Relaxed surfaces of In2Bi (P63/mmc)

Miller indices refer to the conventional cell with roughly a = 5.6 Å, c = 6.5 Å. A slab's termination, or an adsorbate's site, needn't be the most stable one. Unless it was free, the lattice is the bulk crystal's, which may come from another functional.

A (10-10) slab (20 Bi and 40 In atoms), relaxed in r2SCAN+rVV10:
60
Lattice="6.4918 0 0 0 10.9878 0 0 0 38.2493" pbc="T T F"
In 0.021 10.448 7.647
In 3.225 10.448 7.647
Bi 4.869 7.691 8.552
In 1.623 7.711 8.696
In 1.623 2.047 9.116
Bi 4.869 2.024 9.268
In 4.869 5.024 10.197
Bi 1.623 5.048 10.255
In 4.869 10.119 10.594
Bi 1.623 10.176 10.68
In 3.272 7.537 11.853
In 6.465 7.537 11.853
In 0.02 2.24 12.071
In 3.226 2.24 12.071
Bi 4.869 4.782 13.434
In 1.623 4.889 13.435
Bi 4.869 10.816 13.681
In 1.623 10.732 13.793
Bi 1.623 7.744 14.795
In 4.869 7.794 14.91
In 4.869 2.413 15.442
Bi 1.623 2.484 15.492
In 0.002 10.717 16.744
In 3.244 10.717 16.744
In 3.247 5.348 16.768
In 6.491 5.348 16.768
In 1.623 8.088 18.063
Bi 4.869 8.064 18.137
Bi 4.869 2.889 18.529
In 1.623 2.814 18.585
Bi 1.623 10.846 19.72
In 4.869 10.92 19.664
Bi 1.623 5.67 20.112
In 4.869 5.647 20.186
In 3.248 3.018 21.506
In 6.49 3.018 21.506
In 0.001 8.387 21.481
In 3.245 8.387 21.481
In 1.623 0.334 22.808
Bi 4.869 0.263 22.757
In 1.623 5.94 23.339
Bi 4.869 5.99 23.455
In 4.869 3.003 24.457
Bi 1.623 2.918 24.568
In 4.869 8.846 24.814
Bi 1.623 8.952 24.815
In 3.266 0.507 26.178
In 6.472 0.507 26.178
In 0.027 6.197 26.396
In 3.219 6.197 26.396
Bi 4.869 3.558 27.569
In 1.623 3.616 27.656
Bi 4.869 8.686 27.994
In 1.623 8.711 28.052
Bi 1.623 0.723 28.981
In 4.869 0.7 29.133
In 4.869 6.023 29.553
Bi 1.623 6.044 29.697
In 3.267 3.286 30.603
In 6.471 3.286 30.603

A (10-11) slab (8 Bi and 16 In atoms), relaxed in r2SCAN+rVV10 with the first 9 atoms held:
24
Lattice="5.4939 0 0 2.7469 8.0487 0 0 0 29.4904" pbc="T T F"
Bi 5.494 4.67 12.667
In 2.747 2.424 12.986
Bi 5.494 0.177 13.306
In 5.494 7.288 14.585
In 2.747 5.042 14.905
In 5.494 2.795 15.225
Bi 2.747 1.858 16.504
In 2.747 7.66 16.824
Bi 5.494 5.413 17.144
In 2.747 0.09 7.608
In 5.494 1.736 7.823
Bi 2.747 6.615 8.627
In 5.494 4.924 9.124
Bi 2.747 2.678 9.588
In 5.494 7.772 10.939
In 5.494 2.108 10.95
In 2.747 5.706 11.495
In 2.747 4.451 18.343
In 5.494 2.416 18.432
In 2.747 0.564 19.39
Bi 2.747 7.222 20.065
In 5.494 5.266 20.439
Bi 2.747 3.187 21.136
In 5.494 1.879 21.52

A (21-30) slab (36 Bi and 72 In atoms), relaxed in r2SCAN+rVV10:
108
Lattice="6.4918 0 0 0 29.071 0 0 0 30.6447" pbc="T T F"
In 0.044 28.525 7.66
In 3.202 28.525 7.66
Bi 1.623 7.246 7.803
In 1.623 25.608 7.777
Bi 4.869 25.645 7.795
In 4.869 7.541 8.423
In 1.623 10.323 8.492
Bi 4.869 10.64 8.501
In 4.869 22.375 8.512
Bi 1.623 22.567 8.452
In 3.254 4.615 8.851
In 6.484 4.615 8.851
In 3.247 19.372 9.14
In 6.491 19.372 9.14
In 1.623 16.465 9.608
In 1.623 1.835 9.657
Bi 4.869 16.37 9.667
Bi 4.869 1.423 9.831
In 4.869 13.232 10.17
Bi 1.623 13.362 10.153
In 4.869 27.408 10.439
Bi 1.623 27.336 10.476
In 3.259 24.497 10.569
In 6.478 24.497 10.569
In 1.623 7.314 10.839
In 3.254 10.023 11.258
In 6.484 10.023 11.258
In 1.623 21.382 11.327
Bi 4.869 7.173 11.532
Bi 4.869 21.29 11.573
In 4.869 4.032 11.651
Bi 1.623 4.362 11.848
In 4.869 18.267 12.114
Bi 1.623 18.298 12.209
In 0.023 15.317 12.445
In 3.223 15.317 12.445
In 0.053 0.875 12.564
In 3.193 0.875 12.564
In 1.623 12.276 13.062
Bi 4.869 12.271 13.161
Bi 1.623 23.762 13.345
In 4.869 24.026 13.377
Bi 4.869 27.235 13.573
In 1.623 26.937 13.688
In 4.869 9.22 14.119
In 0.03 6.249 14.267
In 3.216 6.249 14.267
Bi 1.623 9.242 14.282
In 0.022 20.701 14.422
In 3.224 20.701 14.422
Bi 4.869 3.019 14.533
In 1.623 2.918 14.726
Bi 4.869 17.788 15.19
In 4.869 14.662 15.325
In 1.623 17.524 15.319
Bi 1.623 14.398 15.455
In 4.869 0.197 15.918
Bi 1.623 0.095 16.112
In 3.268 11.485 16.222
In 6.47 11.485 16.222
Bi 4.869 22.943 16.362
In 3.276 25.937 16.378
In 6.462 25.937 16.378
In 1.623 22.966 16.526
In 4.869 5.248 16.956
Bi 1.623 4.951 17.072
In 1.623 8.159 17.267
Bi 4.869 8.424 17.299
Bi 1.623 19.915 17.483
In 4.869 19.909 17.583
In 3.299 2.239 18.081
In 6.439 2.239 18.081
In 3.269 16.869 18.2
In 6.469 16.869 18.2
Bi 4.869 13.888 18.435
In 1.623 13.919 18.53
Bi 4.869 27.824 18.797
In 1.623 28.154 18.993
Bi 1.623 10.895 19.071
Bi 1.623 25.012 19.112
In 4.869 10.804 19.317
In 0.008 22.163 19.387
In 3.238 22.163 19.387
In 4.869 24.872 19.805
In 0.013 7.689 20.075
In 3.232 7.689 20.075
In 1.623 4.777 20.206
Bi 4.869 4.85 20.168
Bi 4.869 18.824 20.492
In 1.623 18.954 20.475
Bi 1.623 1.692 20.814
In 4.869 1.28 20.988
In 4.869 15.721 21.037
Bi 1.623 15.815 20.978
In 0.001 12.813 21.505
In 3.245 12.813 21.505
In 0.008 27.57 21.794
In 3.238 27.57 21.794
In 1.623 9.811 22.133
Bi 1.623 21.546 22.143
Bi 4.869 9.619 22.193
In 4.869 21.863 22.152
In 1.623 24.644 22.222
Bi 1.623 6.541 22.849
Bi 4.869 24.94 22.842
In 4.869 6.577 22.868
In 3.29 3.661 22.985
In 6.448 3.661 22.985

A (10-10) slab (6 Bi and 12 In atoms), relaxed in r2SCAN+rVV10 with the first 6 atoms held:
18
Lattice="5.4939 0 0 0 6.4918 0 0 0 27.1476" pbc="T T F"
In 2.747 0 11.988
In 2.747 3.246 11.988
In 0 1.623 13.574
Bi 0 4.869 13.574
Bi 2.747 1.623 15.16
In 2.747 4.869 15.16
In 0 0.024 7.561
In 0 3.222 7.561
In 2.747 1.623 8.575
Bi 2.747 4.869 8.963
Bi 0 1.623 10.456
In 0 4.869 10.497
In 0 0.013 16.719
In 0 3.233 16.719
Bi 2.747 4.869 18.214
In 2.747 1.623 18.318
Bi 0 1.623 19.699
In 0 4.869 19.689

A (21-30) slab (12 Bi and 24 In atoms), relaxed in r2SCAN+rVV10 with the first 16 atoms held:
36
Lattice="6.4918 0 0 0 14.5355 0 0 0 24.6504" pbc="T T F"
Bi 1.623 13.497 10.227
In 4.869 13.497 10.227
In 0 10.382 10.827
In 3.246 10.382 10.827
In 1.623 7.268 11.426
Bi 4.869 7.268 11.426
Bi 1.623 4.153 12.025
In 4.869 4.153 12.025
In 0 1.038 12.625
In 3.246 1.038 12.625
In 1.623 12.459 13.224
Bi 4.869 12.459 13.224
Bi 1.623 9.344 13.824
In 4.869 9.344 13.824
In 0 6.229 14.423
In 3.246 6.229 14.423
In 0.008 14.154 7.348
In 3.238 14.154 7.348
In 1.623 11.333 7.865
Bi 4.869 11.274 7.932
In 4.869 8.059 8.37
Bi 1.623 8.318 8.459
In 3.248 5.174 9.028
In 6.49 5.174 9.028
In 1.623 2.108 9.602
Bi 4.869 2.131 9.561
Bi 4.869 3.032 14.891
In 1.623 3.136 15.104
Bi 1.623 0.063 15.534
In 4.869 14.416 15.683
In 0.016 11.501 16.261
In 3.23 11.501 16.261
In 1.623 8.398 16.805
Bi 4.869 8.671 16.843
In 4.869 5.459 17.064
Bi 1.623 5.326 17.247

A (20-23) slab (14 Bi and 28 In atoms), relaxed in r2SCAN+rVV10 with the first 15 atoms held:
42
Lattice="5.4939 0 0 2.7469 19.2953 0 0 0 25.9321" pbc="T T F"
Bi 5.494 9.991 11.232
In 2.747 12.256 11.365
Bi 5.494 14.521 11.499
In 2.747 4.287 12.032
In 5.494 6.552 12.166
In 2.747 8.818 12.299
Bi 2.747 17.879 12.833
In 2.747 0.849 12.966
Bi 5.494 3.114 13.099
In 5.494 12.175 13.633
In 2.747 14.44 13.766
In 5.494 16.706 13.9
Bi 2.747 6.471 14.433
In 5.494 8.737 14.567
Bi 2.747 11.002 14.7
In 5.62 18.86 7.3
In 5.595 1.161 7.74
Bi 2.873 17.142 7.913
Bi 2.712 12.427 7.97
In 5.64 15.465 8.267
In 5.468 7.866 8.891
In 2.719 9.614 9.063
In 5.461 12.443 9.241
Bi 2.802 1.88 9.567
In 5.481 4.292 9.719
Bi 2.721 6.384 9.824
In 5.494 18.027 10.498
In 2.754 15.804 10.597
In 5.535 0.999 10.9
In 2.744 3.203 15.224
In 5.5 1.122 15.625
In 5.49 5.834 15.877
Bi 5.505 14.535 16.038
In 2.753 16.791 16.09
Bi 5.5 18.966 16.113
In 2.75 8.619 16.721
In 5.496 11.186 16.852
In 2.754 13.11 17.087
Bi 5.494 3.429 17.753
In 2.739 5.379 17.784
Bi 5.499 8.159 17.99
In 2.746 1.921 18.261

A (20-21) slab (10 Bi and 20 In atoms), relaxed in r2SCAN+rVV10 with the first 12 atoms held:
30
Lattice="5.4939 0 0 2.7469 13.8279 0 0 0 26.9313" pbc="T T F"
Bi 2.747 10.121 11.511
In 2.747 1.411 11.697
Bi 5.494 6.528 11.883
In 2.747 13.169 12.628
In 2.747 4.458 12.814
In 5.494 9.576 13
Bi 5.494 2.389 13.745
In 2.747 7.506 13.931
Bi 5.494 12.623 14.117
In 5.494 5.437 14.862
In 2.747 10.554 15.048
In 2.747 1.843 15.234
In 5.439 2.803 7.526
In 2.675 1.004 7.972
In 5.478 5.878 8.656
Bi 2.716 3.896 9.379
In 5.495 8.945 9.633
Bi 5.411 0.325 9.684
In 2.741 7.117 10.035
In 5.404 12.206 10.478
In 5.465 3.377 10.819
Bi 5.495 8.527 15.839
In 2.76 13.643 15.881
Bi 2.744 4.866 16.299
In 5.496 2.934 17.122
In 2.745 7.869 17.143
In 5.504 11.905 17.278
Bi 2.761 1.092 18.228
Bi 2.757 10.817 18.27
In 2.755 13.774 19.072

A (11-20) slab with H added as an adsorbate (6 Bi, 1 H and 12 In atoms), relaxed in RPBE with the first 12 atoms held:
19
Lattice="6.7495 0 0 0 9.7832 0 0 0 20.1083" pbc="T T F"
In 0 0 6.121
In 3.375 0 6.121
Bi 1.687 3.188 6.128
In 5.062 3.312 6.102
In 1.687 6.471 6.102
Bi 5.062 6.595 6.128
Bi 5.062 1.397 8.804
In 1.687 1.738 8.804
In 0 4.892 8.804
In 3.375 4.892 8.804
In 5.062 8.045 8.804
Bi 1.687 8.387 8.804
Bi 1.687 3.147 11.442
In 1.687 6.421 11.402
In 5.062 3.255 11.491
Bi 5.062 6.654 11.523
In 3.378 0.051 11.583
In 6.746 0.051 11.583
H 5.062 1.47 12.434

A (11-20) slab with OH added as an adsorbate (6 Bi, 1 H, 12 In and 1 O atoms), relaxed in RPBE with the first 12 atoms held:
20
Lattice="6.7495 0 0 0 9.7832 0 0 0 20.1083" pbc="T T F"
In 0 0 6.121
In 3.375 0 6.121
Bi 1.687 3.188 6.128
In 5.062 3.312 6.102
In 1.687 6.471 6.102
Bi 5.062 6.595 6.128
Bi 5.062 1.397 8.804
In 1.687 1.738 8.804
In 0 4.892 8.804
In 3.375 4.892 8.804
In 5.062 8.045 8.804
Bi 1.687 8.387 8.804
In 5.059 3.315 11.395
Bi 5.059 6.573 11.429
Bi 1.686 3.063 11.549
In 1.684 6.41 11.452
In 3.4 9.728 11.644
In 6.719 9.738 11.642
O 1.675 8.281 12.852
H 1.671 8.15 13.817

A (11-20) slab with OH added as an adsorbate (6 Bi, 1 H, 12 In and 1 O atoms), relaxed in RPBE with the first 12 atoms held:
20
Lattice="6.7495 0 0 0 9.7832 0 0 0 20.1083" pbc="T T F"
In 0 0 6.121
In 3.375 0 6.121
Bi 1.687 3.188 6.128
In 5.062 3.312 6.102
In 1.687 6.471 6.102
Bi 5.062 6.595 6.128
Bi 5.062 1.397 8.804
In 1.687 1.738 8.804
In 0 4.892 8.804
In 3.375 4.892 8.804
In 5.062 8.045 8.804
Bi 1.687 8.387 8.804
In 6.56 0.1 11.381
In 5.093 3.359 11.41
Bi 5.065 6.614 11.434
Bi 1.734 3.13 11.542
In 1.531 6.391 11.501
In 3.188 9.536 11.949
O 2.129 7.788 13.172
H 1.363 8.061 13.708

A (11-20) slab with C added as an adsorbate (6 Bi, 1 C and 12 In atoms), relaxed in RPBE with the first 12 atoms held:
19
Lattice="6.7495 0 0 0 9.7832 0 0 0 20.1083" pbc="T T F"
In 0 0 6.121
In 3.375 0 6.121
Bi 1.687 3.188 6.128
In 5.062 3.312 6.102
In 1.687 6.471 6.102
Bi 5.062 6.595 6.128
Bi 5.062 1.397 8.804
In 1.687 1.738 8.804
In 0 4.892 8.804
In 3.375 4.892 8.804
In 5.062 8.045 8.804
Bi 1.687 8.387 8.804
C 5.063 1.193 11.147
Bi 1.687 3.314 11.392
In 5.062 3.443 11.525
In 1.687 6.596 11.493
Bi 5.062 6.751 11.572
In 0.157 9.744 11.644
In 3.218 9.744 11.644

A (11-20) slab with C added as an adsorbate (6 Bi, 1 C and 12 In atoms), relaxed in RPBE with the first 12 atoms held:
19
Lattice="6.7495 0 0 0 9.7832 0 0 0 20.1083" pbc="T T F"
In 0 0 6.121
In 3.375 0 6.121
Bi 1.687 3.188 6.128
In 5.062 3.312 6.102
In 1.687 6.471 6.102
Bi 5.062 6.595 6.128
Bi 5.062 1.397 8.804
In 1.687 1.738 8.804
In 0 4.892 8.804
In 3.375 4.892 8.804
In 5.062 8.045 8.804
Bi 1.687 8.387 8.804
In 3.648 9.782 11.421
In 4.998 3.372 11.468
Bi 1.565 3.04 11.62
Bi 5.007 6.697 11.697
In 1.694 6.33 11.775
In 0.402 9.729 11.847
C 0.082 7.651 12.542

A (11-20) slab with N added as an adsorbate (6 Bi, 12 In and 1 N atoms), relaxed in RPBE with the first 12 atoms held:
19
Lattice="6.7495 0 0 0 9.7832 0 0 0 20.1083" pbc="T T F"
In 0 0 6.121
In 3.375 0 6.121
Bi 1.687 3.188 6.128
In 5.062 3.312 6.102
In 1.687 6.471 6.102
Bi 5.062 6.595 6.128
Bi 5.062 1.397 8.804
In 1.687 1.738 8.804
In 0 4.892 8.804
In 3.375 4.892 8.804
In 5.062 8.045 8.804
Bi 1.687 8.387 8.804
N 5.063 1.309 11.094
Bi 1.687 3.279 11.416
In 1.687 6.548 11.447
In 5.062 3.494 11.544
Bi 5.062 6.83 11.596
In 0.084 0.019 11.746
In 3.291 0.019 11.746

A (11-20) slab with CO2H added as an adsorbate (6 Bi, 1 C, 1 H, 12 In and 2 O atoms), relaxed in RPBE with the first 12 atoms held:
22
Lattice="6.7495 0 0 0 9.7832 0 0 0 20.1083" pbc="T T F"
In 0 0 6.121
In 3.375 0 6.121
Bi 1.687 3.188 6.128
In 5.062 3.312 6.102
In 1.687 6.471 6.102
Bi 5.062 6.595 6.128
Bi 5.062 1.397 8.804
In 1.687 1.738 8.804
In 0 4.892 8.804
In 3.375 4.892 8.804
In 5.062 8.045 8.804
Bi 1.687 8.387 8.804
In 3.448 0.067 11.441
In 5.032 3.368 11.429
Bi 5.124 6.638 11.42
Bi 1.648 3.198 11.504
In 1.922 6.41 11.63
In 0.036 9.74 11.687
C 1.549 7.277 13.8
O 1.002 8.344 14.075
O 2.037 6.478 14.804
H 1.852 6.944 15.653

A (11-20) slab with CO2H added as an adsorbate (6 Bi, 1 C, 1 H, 12 In and 2 O atoms), relaxed in RPBE with the first 12 atoms held:
22
Lattice="6.7495 0 0 0 9.7832 0 0 0 20.1083" pbc="T T F"
In 0 0 6.121
In 3.375 0 6.121
Bi 1.687 3.188 6.128
In 5.062 3.312 6.102
In 1.687 6.471 6.102
Bi 5.062 6.595 6.128
Bi 5.062 1.397 8.804
In 1.687 1.738 8.804
In 0 4.892 8.804
In 3.375 4.892 8.804
In 5.062 8.045 8.804
Bi 1.687 8.387 8.804
In 1.721 6.463 11.441
Bi 1.547 3.154 11.457
In 4.88 3.495 11.523
In 3.015 9.778 11.48
Bi 5.125 6.8 11.577
In 6.455 0.113 11.904
C 5.523 1.229 13.852
O 5.068 2.385 13.889
O 5.614 0.529 15.024
H 5.265 1.11 15.742
